Relaxed structures from a DFT study of interstitial H near the interface of SiO2 on Si(110)

They can include metastable forms and reference structures, such as a clean host or a free molecule. Learned potentials proposed many of the starting structures, and made any amorphous part.

A periodic cell (H7O73Si152, charge -1), relaxed in HSE06:
232
Lattice="10.8886 0 0 0 11.5491 0 -0.1241 0.8352 31.0585" pbc="T T T"
Si 1.518 0.316 0.649
Si 1.535 4.097 0.553
Si 7.94 2.167 0.657
Si 2.878 6.05 0.699
Si 7.969 6.086 0.659
Si 1.449 7.901 0.7
Si 2.739 9.869 0.744
Si 2.919 2.203 0.797
Si 8.069 9.934 0.827
Si 6.633 0.221 0.861
Si 6.684 4.138 0.877
Si 6.694 8.038 0.879
Si 0.041 4.119 2.449
Si 0.024 0.301 2.516
Si 9.516 2.204 2.453
Si 9.529 6.042 2.467
Si 0.002 7.961 2.57
Si 9.552 9.913 2.633
Si 4.082 6.043 2.716
Si 4.007 9.886 2.724
Si 5.356 0.254 2.79
Si 4.066 2.212 2.814
Si 5.413 4.124 2.808
Si 5.393 7.995 2.795
Si 1.306 0.284 4.526
Si 8.2 2.199 4.462
Si 1.299 4.131 4.489
Si 8.199 6.042 4.472
Si 1.307 7.966 4.547
Si 6.83 0.276 4.595
Si 2.648 2.21 4.639
Si 6.847 4.121 4.619
Si 2.665 6.047 4.571
Si 6.844 7.973 4.612
Si 2.646 9.899 4.602
Si 8.192 9.905 4.568
Si 9.5 2.199 6.43
Si 10.857 4.125 6.433
Si 9.505 6.05 6.439
Si 5.44 0.276 6.499
Si 10.861 0.282 6.465
Si 4.073 2.205 6.511
Si 5.448 4.128 6.51
Si 4.073 6.048 6.468
Si 5.44 7.973 6.501
Si 10.857 7.971 6.478
Si 4.07 9.898 6.484
Si 9.516 9.902 6.5
Si 1.363 0.266 8.375
Si 6.786 0.279 8.423
Si 2.71 2.201 8.421
Si 8.146 2.199 8.373
Si 1.357 4.133 8.35
Si 6.789 4.121 8.432
Si 2.711 6.058 8.384
Si 8.134 6.05 8.364
Si 1.345 7.972 8.389
Si 6.778 7.974 8.434
Si 2.714 9.887 8.408
Si 8.136 9.899 8.406
Si 9.576 2.199 10.238
Si 5.429 0.28 10.339
Si 4.069 2.201 10.339
Si 0.005 4.137 10.275
Si 5.425 4.125 10.342
Si 4.061 6.047 10.309
Si 9.508 6.049 10.281
Si -0.018 7.973 10.319
Si 4.061 9.907 10.338
Si 9.515 9.901 10.315
Si 0.009 11.813 10.3
Si 5.411 7.977 10.352
H 6.944 2.188 10.527
Si 7.939 2.194 11.905
Si 2.675 2.196 12.228
Si 1.336 4.137 12.217
Si 2.7 6.055 12.227
Si 8.15 6.066 12.212
Si 8.163 9.881 12.245
Si 1.334 11.809 12.246
Si 6.764 4.181 12.261
Si 1.338 7.975 12.258
Si 6.79 7.981 12.269
Si 2.7 9.895 12.267
Si 6.766 11.754 12.26
Si 9.43 2.192 13.941
Si 4.074 2.181 14.115
Si -0.057 4.083 14.111
Si 4.077 6.076 14.136
Si 9.514 6.053 14.115
Si -0.058 11.856 14.147
Si 5.401 4.125 14.163
Si -0.019 7.975 14.19
Si 5.419 7.995 14.203
Si 4.031 9.895 14.223
Si 9.514 9.895 14.169
Si 5.41 11.806 14.164
Si 1.45 4.103 15.926
Si 2.764 2.163 16.047
Si 8.236 2.198 15.958
Si 6.799 4.081 16.042
Si 8.069 6.049 15.967
Si 2.705 6.064 16.025
Si 8.076 9.907 16.039
Si 1.314 11.848 16.072
Si 6.796 11.864 16.054
Si 1.296 7.965 16.155
Si 6.707 7.987 16.184
Si 2.657 9.896 16.163
Si 0.172 4.191 17.828
Si 9.495 5.932 17.784
Si 9.63 2.329 17.878
Si 9.413 9.971 17.939
Si 4.122 2.179 17.983
Si 5.468 4.099 17.986
Si 4.036 5.969 17.95
Si 10.661 7.962 17.988
Si -0.047 11.826 18.008
Si 5.459 11.795 17.986
Si 5.273 7.937 18.143
Si 3.984 9.979 18.139
O 8.595 2.754 19.098
O 8.589 5.504 19.105
H 3.229 2.194 19.179
O 0.991 4.339 19.272
O 3.117 5.902 19.315
O 8.534 10.111 19.337
O 6.401 11.694 19.338
O 6.372 4.118 19.378
O 0.854 11.619 19.377
O 3.126 10.302 19.529
O 6.071 7.672 19.587
Si 7.959 4.126 19.677
Si 1.9 5.321 20.186
Si 7.426 10.845 20.241
Si 0.283 7.921 20.262
Si 1.757 10.669 20.325
O 1.056 9.271 20.721
O 1.051 6.571 20.755
H 9.862 7.936 20.941
Si 6.108 8.182 21.109
O 6.678 9.692 21.097
O 8.302 4.108 21.235
O 8.075 11.886 21.297
O 2.466 4.505 21.453
O 1.925 11.457 21.721
O 4.633 8.227 21.792
O 6.972 7.2 22.09
O 4.921 3.955 22.342
O 3.055 2.095 22.362
Si 3.326 3.678 22.508
Si 8.714 4.587 22.695
Si 7.685 0.821 22.785
O 6.588 1.997 22.789
O 9.174 6.146 22.784
Si 2.05 0.967 22.927
O 9.94 3.707 23.242
Si 8.095 7.256 23.272
O 0.677 1.672 23.421
Si 6.062 3.405 23.361
Si 4.452 8.338 23.394
O 8.418 8.847 23.443
O 9.005 1.269 23.573
O 7.343 4.375 23.554
O 7.009 11.148 23.562
O 3.221 9.29 23.767
Si 10.187 2.282 23.967
O 2.923 4.045 24.044
O 4.104 6.871 24.002
O 5.829 8.905 24.044
Si 7.235 9.699 24.189
O 2.66 11.775 24.237
H 0.408 9.168 24.588
O 0.799 10.039 24.635
O 5.333 3.276 24.812
O 7.842 6.833 24.838
Si 2.393 10.265 24.757
Si 3.886 3.795 25.329
Si 3.599 6.697 25.533
O 10.111 2.533 25.575
O 1.998 6.958 25.644
O 7.615 9.921 25.742
O 10.29 7.147 25.938
O 9.069 4.878 26.14
O 3.992 5.229 26.081
Si 8.81 6.471 26.087
O 3.26 2.681 26.3
O 2.893 10.032 26.286
H 6.694 12.251 26.27
O 4.361 7.836 26.373
Si 0.81 7.033 26.734
Si 9.47 3.437 26.753
Si 6.796 10.882 26.772
O 5.338 10.258 26.961
Si 4.09 9.273 27.066
O 8.144 2.801 27.44
O 8.129 7.033 27.436
O 1.395 1.297 27.606
Si 2.667 2.278 27.735
O 0.896 5.759 27.691
O 1.02 8.3 27.697
O 10.499 3.588 27.995
O 7.514 10.87 28.216
O 9.893 12.019 28.381
O 2.194 3.628 28.495
O 9.708 9.423 28.531
O 3.77 1.496 28.624
Si 0.815 4.458 28.618
O 3.88 8.9 28.628
O 7.385 4.955 28.724
Si 7.464 3.361 28.802
Si 7.417 6.551 28.799
Si 0.569 12.112 28.78
O 5.943 2.849 28.884
O 5.907 7.135 28.875
Si 0.38 9.175 28.876
O 1.138 10.604 28.937
Si 8.95 10.803 28.903
Si 4.766 7.994 29.645
Si 4.815 2.064 29.717
O 8.312 2.927 30.121
O 8.289 6.984 30.104
O 0.703 1.314 30.205
O 0.584 4.854 30.166
O 0.505 8.506 30.335
O 3.759 7.008 30.441
O 8.831 10.884 30.502
O 5.534 0.902 30.574
O 4.002 3.033 30.719
O 5.528 8.987 30.658
H 3.551 10.704 30.656
H 5.603 5.028 30.802

A periodic cell (H13O146Si304, charge +1), relaxed in HSE06:
463
Lattice="10.8886 11.5491 0 -10.8886 11.5491 0 -0.1241 0.8352 31.0585" pbc="T T T"
Si 1.531 4.094 0.542
Si 1.533 15.645 0.537
Si -2.925 6.085 0.65
Si -9.375 11.863 0.635
Si 1.517 11.862 0.63
Si -2.956 13.714 0.637
Si 7.934 13.714 0.646
Si -2.926 17.634 0.648
Si 2.871 6.047 0.686
Si 1.446 7.899 0.685
Si -8.156 9.867 0.728
Si 2.735 9.865 0.724
Si 2.874 17.597 0.684
Si 1.446 19.449 0.686
Si -2.823 9.931 0.812
Si 8.065 9.931 0.814
Si -4.258 11.767 0.85
Si 6.631 11.767 0.849
Si -7.974 13.749 0.784
Si 2.916 13.75 0.782
Si -4.198 8.036 0.868
Si 6.689 8.036 0.868
Si -4.209 15.685 0.866
Si 6.681 15.686 0.865
Si -1.376 2.202 2.446
Si 0.035 4.118 2.439
Si -1.371 13.751 2.424
Si 0.036 15.67 2.431
Si 0.018 0.298 2.505
Si -1.363 6.041 2.456
Si 0.019 11.846 2.497
Si -1.362 17.592 2.453
Si 0 7.958 2.558
Si -1.339 9.908 2.618
Si -0.001 19.51 2.558
Si -1.341 21.458 2.621
Si 4.075 6.04 2.705
Si -6.888 9.882 2.711
Si 4.004 9.881 2.706
Si 4.08 17.59 2.702
Si -5.501 7.995 2.784
Si 5.387 7.991 2.785
Si -5.541 11.799 2.778
Si 5.351 11.799 2.778
Si -6.827 13.757 2.803
Si 4.065 13.758 2.799
Si -5.484 15.671 2.796
Si 5.409 15.672 2.796
Si -2.703 13.746 4.417
Si 1.291 4.127 4.476
Si -2.692 6.043 4.46
Si 1.305 7.962 4.534
Si -9.59 11.831 4.513
Si 1.307 11.828 4.5
Si 8.192 13.746 4.455
Si 1.3 15.68 4.464
Si -2.693 17.592 4.455
Si 1.304 19.515 4.534
Si 2.658 6.042 4.56
Si -4.05 7.971 4.6
Si 6.838 7.97 4.6
Si -8.249 9.899 4.59
Si -2.699 9.9 4.551
Si 2.643 9.893 4.584
Si 8.189 9.9 4.555
Si -4.062 11.818 4.58
Si 6.829 11.82 4.58
Si -8.25 13.756 4.623
Si 2.641 13.756 4.618
Si -4.044 15.673 4.604
Si 6.846 15.671 4.604
Si 2.662 17.597 4.554
Si -1.385 2.196 6.42
Si -0.036 4.125 6.424
Si -1.387 6.049 6.427
Si -0.024 11.815 6.439
Si -1.365 13.745 6.353
Si -0.029 15.683 6.408
Si -1.384 17.603 6.42
Si 4.072 17.596 6.448
Si -0.031 0.275 6.455
Si 4.062 6.043 6.459
Si -5.455 7.973 6.487
Si -0.027 7.964 6.47
Si 5.433 7.966 6.487
Si -6.828 9.897 6.473
Si -1.374 9.892 6.482
Si 4.07 9.895 6.463
Si -5.461 11.827 6.478
Si 5.433 11.824 6.476
Si -6.828 13.752 6.494
Si 4.07 13.752 6.484
Si -5.454 15.671 6.49
Si 5.441 15.674 6.488
Si -0.028 19.521 6.47
Si -1.377 21.447 6.488
Si -2.763 13.746 8.247
Si 1.376 11.812 8.343
Si 8.139 13.747 8.349
Si 1.37 15.684 8.318
Si -2.754 17.607 8.344
Si 1.338 4.124 8.351
Si -2.753 6.049 8.354
Si 2.708 6.043 8.383
Si -4.117 7.968 8.417
Si 1.349 7.969 8.385
Si 6.771 7.977 8.417
Si -8.18 9.899 8.403
Si -2.754 9.888 8.386
Si 2.726 9.882 8.394
Si 8.136 9.897 8.395
Si -9.544 11.822 8.375
Si -4.108 11.813 8.4
Si 6.778 11.823 8.399
Si -8.189 13.749 8.402
Si 2.718 13.75 8.398
Si -4.104 15.682 8.408
Si 6.781 15.671 8.408
Si 2.725 17.61 8.372
Si 1.349 19.521 8.385
Si -1.159 13.744 9.956
Si -1.385 2.196 10.269
Si -0.029 4.125 10.272
Si -1.388 6.052 10.272
Si 4.06 6.05 10.31
Si -5.466 7.975 10.346
Si -0.015 7.968 10.312
Si 5.422 7.972 10.346
Si -6.831 9.894 10.338
Si -1.393 9.882 10.299
Si 4.062 9.896 10.336
Si -10.912 11.82 10.296
Si -5.48 11.829 10.317
Si 0.03 11.758 10.282
Si 5.422 11.819 10.32
Si -6.846 13.747 10.329
Si 4.065 13.747 10.321
Si -5.479 15.663 10.322
Si 0.027 15.737 10.256
Si 5.422 15.673 10.325
Si -1.399 17.614 10.265
Si 4.064 17.598 10.309
Si -0.015 19.525 10.312
Si -1.381 21.445 10.305
H -2.288 13.757 11.081
Si 1.323 4.132 12.202
Si 2.693 6.05 12.223
Si -2.742 6.052 12.198
Si -2.725 9.885 12.24
Si 8.159 9.896 12.231
Si -9.565 11.81 12.232
Si 1.347 11.814 12.238
Si 6.789 11.81 12.229
Si -8.222 13.745 12.232
Si 2.691 13.745 12.226
Si 8.141 13.743 12.191
Si 1.346 15.678 12.207
Si 6.788 15.673 12.234
Si -2.738 17.612 12.206
Si 2.703 17.607 12.223
Si -4.106 7.977 12.273
Si 1.333 7.975 12.251
Si 6.782 7.987 12.272
Si -8.194 9.898 12.265
Si 2.704 9.89 12.265
Si -4.169 11.745 12.266
Si -4.17 15.738 12.271
Si 1.333 19.524 12.251
Si -2.972 13.742 12.516
Si -1.37 2.19 14.09
Si -0.032 4.122 14.122
Si -1.392 6.057 14.115
Si 4.053 6.089 14.143
Si 5.42 11.819 14.142
Si -6.841 13.73 14.127
Si 4.074 13.73 14.12
Si -0.02 15.695 14.12
Si 5.411 15.661 14.144
Si -1.392 17.619 14.122
Si 4.082 17.614 14.13
Si -5.474 7.991 14.208
Si -0.019 7.967 14.188
Si 5.415 7.994 14.208
Si -6.88 9.879 14.232
Si -1.393 9.877 14.175
Si 4.038 9.903 14.219
Si -5.518 11.801 14.183
Si -0.016 11.79 14.158
Si -1.321 13.74 14.15
Si -5.529 15.679 14.185
Si -0.02 19.529 14.188
Si -1.394 21.439 14.167
Si -0.028 23.363 14.159
Si 1.451 4.107 15.952
Si -2.82 6.05 15.977
Si 2.697 6.072 16.04
Si 8.072 9.903 16.047
Si 6.784 11.853 16.049
Si -2.695 13.746 16.043
Si 8.209 13.747 16.019
Si 6.785 15.639 16.044
Si 1.464 15.654 15.951
Si -2.824 17.605 15.98
Si 2.714 17.618 16.025
Si -2.82 9.897 16.051
Si -9.574 11.844 16.099
Si -4.112 11.843 16.06
Si 1.33 11.845 16.098
Si -8.133 13.712 16.068
Si 2.772 13.712 16.055
Si -4.109 15.647 16.053
Si -4.192 7.98 16.193
Si 1.285 7.97 16.162
Si 6.697 7.988 16.193
Si -8.241 9.89 16.18
Si 2.666 9.893 16.168
Si 1.286 19.508 16.161
Si -1.395 5.935 17.797
Si 0.169 15.745 17.848
Si -1.396 17.485 17.798
Si -1.257 2.33 17.92
Si 0.168 4.194 17.854
Si -1.252 13.878 17.931
Si 4.027 5.977 17.968
Si -0.226 7.961 18.006
Si -1.48 9.963 17.953
Si -5.441 11.79 18.002
Si -0.052 11.817 18.027
Si 5.455 11.792 17.991
Si -6.771 13.727 18.001
Si 4.121 13.726 17.996
Si -5.436 15.652 18.007
Si 5.457 15.651 17.997
Si 4.03 17.523 17.963
Si -0.226 19.509 18.005
Si -1.481 21.513 17.953
Si -0.056 23.37 18.033
Si -5.617 7.934 18.163
Si 5.272 7.936 18.163
Si -6.911 9.971 18.159
Si 3.984 9.976 18.155
O -2.314 5.508 19.102
O -2.293 14.307 19.133
O 8.587 14.308 19.121
O -2.313 17.053 19.101
H -7.673 13.737 19.189
H 3.213 13.735 19.179
O 0.995 4.338 19.285
O 3.099 5.917 19.318
O -2.361 10.109 19.34
O 8.528 10.1 19.342
O -4.475 11.7 19.327
O 6.42 11.7 19.318
O 0.993 15.887 19.28
O 3.095 17.465 19.309
O -10.034 11.61 19.385
O 0.857 11.609 19.38
O -4.519 15.664 19.381
O 6.367 15.67 19.376
O -7.768 10.297 19.538
O 3.123 10.3 19.533
O -4.817 7.67 19.592
O 6.072 7.67 19.592
Si -2.938 4.135 19.698
Si -2.936 15.684 19.704
Si 1.899 5.322 20.209
Si 7.424 10.847 20.25
Si 1.899 16.87 20.204
Si 0.279 7.922 20.289
Si -9.133 10.666 20.348
Si 1.76 10.667 20.345
Si -3.465 10.848 20.254
Si 0.277 19.468 20.289
O 1.059 9.269 20.729
O 1.054 20.817 20.731
O 1.038 6.566 20.769
O 1.039 18.113 20.767
H -1.04 7.943 20.945
H -1.042 19.486 20.943
Si -4.784 8.181 21.122
Si 6.104 8.182 21.121
O -4.226 9.697 21.089
O 6.657 9.699 21.087
O -2.594 4.13 21.248
O -2.813 11.891 21.296
O 8.075 11.889 21.294
O -2.595 15.683 21.253
O 2.482 4.507 21.459
O 2.482 16.052 21.452
O -8.959 11.462 21.729
O 1.931 11.465 21.724
O -6.261 8.222 21.792
O 4.627 8.219 21.792
O -3.909 7.204 22.089
O -3.907 18.756 22.088
O 4.933 15.51 22.346
O -7.823 13.645 22.359
O 3.068 13.645 22.359
O -5.956 15.508 22.35
Si -7.55 15.227 22.521
Si 3.34 15.227 22.517
Si -2.171 4.596 22.713
Si -2.171 16.148 22.719
O -1.71 6.155 22.791
Si -3.196 12.375 22.792
Si 7.691 12.375 22.789
O -4.285 13.557 22.79
O 6.602 13.557 22.786
O -1.71 17.706 22.796
Si -8.829 12.523 22.938
Si 2.061 12.524 22.937
O -0.944 3.708 23.238
O -0.943 15.258 23.239
Si -2.791 7.264 23.28
Si -2.791 18.816 23.281
O 0.688 1.682 23.421
Si -6.442 8.339 23.398
Si 4.446 8.338 23.398
O -2.473 8.856 23.443
O 0.689 13.233 23.42
Si -4.818 14.958 23.376
Si 6.07 14.958 23.371
O -2.474 20.407 23.444
O -3.54 4.381 23.569
O -3.878 11.152 23.559
O 7.007 11.154 23.558
O -1.867 12.814 23.566
O 9.019 12.814 23.565
O -3.54 15.93 23.574
O -7.673 9.293 23.765
O 3.214 9.29 23.764
Si -0.695 2.284 23.967
O 4.105 6.869 24.005
O -5.061 8.909 24.035
O 5.826 8.91 24.034
Si -0.693 13.833 23.967
O 2.929 15.594 24.047
O 4.104 18.42 24.003
O 2.929 4.042 24.052
Si -3.658 9.705 24.192
Si 7.229 9.707 24.192
O -8.22 11.777 24.241
O 2.669 11.775 24.239
H 0.382 9.194 24.644
O 0.793 10.057 24.622
H 0.383 20.744 24.641
O 0.794 21.607 24.622
O -3.048 6.841 24.842
Si -8.5 10.267 24.758
Si 2.388 10.265 24.757
O -5.552 14.82 24.821
O 5.336 14.822 24.816
O -3.05 18.393 24.842
Si -6.998 15.343 25.34
Si 3.89 15.345 25.335
Si 3.603 6.696 25.538
Si 3.602 18.247 25.536
O -0.778 2.533 25.572
O 2.002 6.955 25.648
O -0.775 14.084 25.572
O 2.001 18.506 25.646
O -3.284 9.927 25.746
O 7.602 9.929 25.746
O -0.596 7.149 25.936
O -0.597 18.703 25.936
O -1.819 4.879 26.135
O 3.999 5.229 26.088
Si -2.075 6.473 26.086
O -1.817 16.431 26.134
O 3.997 16.779 26.085
Si -2.076 18.024 26.086
O -8.008 10.026 26.287
O 2.88 10.025 26.286
H -4.201 12.259 26.274
H 6.685 12.26 26.278
O -7.628 14.23 26.307
O 3.259 14.231 26.302
O -6.523 7.839 26.372
O 4.366 7.839 26.373
Si -1.421 3.438 26.748
Si 0.811 7.03 26.734
Si -1.421 14.989 26.747
Si 0.81 18.581 26.732
Si -4.104 10.889 26.774
Si 6.783 10.889 26.776
O -5.564 10.268 26.963
O 5.323 10.268 26.966
Si -6.805 9.274 27.063
Si 4.083 9.274 27.064
O -2.755 7.032 27.437
O -2.752 14.354 27.427
O 8.141 14.352 27.434
O -2.757 18.582 27.437
O -9.5 12.843 27.603
O 1.391 12.842 27.599
O 0.894 5.758 27.695
O 1.017 8.299 27.696
Si -8.229 13.823 27.736
Si 2.662 13.824 27.732
O 0.892 17.305 27.689
O 1.018 19.847 27.698
O -0.396 3.586 27.994
O -0.399 15.135 27.995
O -3.386 10.872 28.22
O 7.501 10.869 28.222
O -1.004 12.018 28.373
O 9.883 12.017 28.376
O 2.187 3.621 28.504
O -1.19 9.421 28.527
O 2.186 15.17 28.5
O -1.189 20.969 28.526
Si 0.808 4.455 28.614
O -7.015 8.899 28.627
O 3.87 8.897 28.628
O -7.132 13.037 28.63
O 3.762 13.041 28.625
Si 0.808 16.004 28.611
O -3.506 4.955 28.734
O -3.515 16.503 28.728
Si -3.471 6.551 28.794
Si -10.33 12.109 28.773
Si 0.56 12.11 28.769
Si -3.432 14.909 28.787
Si 7.463 14.909 28.796
Si -3.475 18.099 28.792
O -4.978 7.137 28.876
Si 0.371 9.173 28.87
O 1.128 10.603 28.943
Si -1.946 10.803 28.893
Si 8.942 10.8 28.895
O -4.95 14.39 28.879
O 5.945 14.393 28.884
O -4.981 18.688 28.876
Si 0.372 20.722 28.871
O 1.128 22.152 28.945
Si -6.126 7.993 29.635
Si 4.76 7.993 29.637
Si -6.078 13.607 29.71
Si 4.813 13.609 29.708
O -2.598 6.985 30.103
O -2.583 14.473 30.109
O 8.311 14.474 30.119
O -2.6 18.529 30.101
O 0.574 4.849 30.165
O -10.198 12.863 30.202
O 0.693 12.864 30.197
O 0.575 16.401 30.161
O 0.493 8.502 30.332
O 0.493 20.051 30.333
O 3.759 7.002 30.439
O 3.76 18.552 30.436
O -2.056 10.886 30.497
O 8.832 10.881 30.499
H -7.334 10.704 30.649
H 3.555 10.702 30.644
O -5.362 12.445 30.572
O 5.526 12.446 30.572
O -5.373 8.985 30.661
O 5.514 8.986 30.661
O -6.882 14.579 30.722
O 4.006 14.581 30.718
H -5.3 16.577 30.801
H 5.591 16.577 30.799
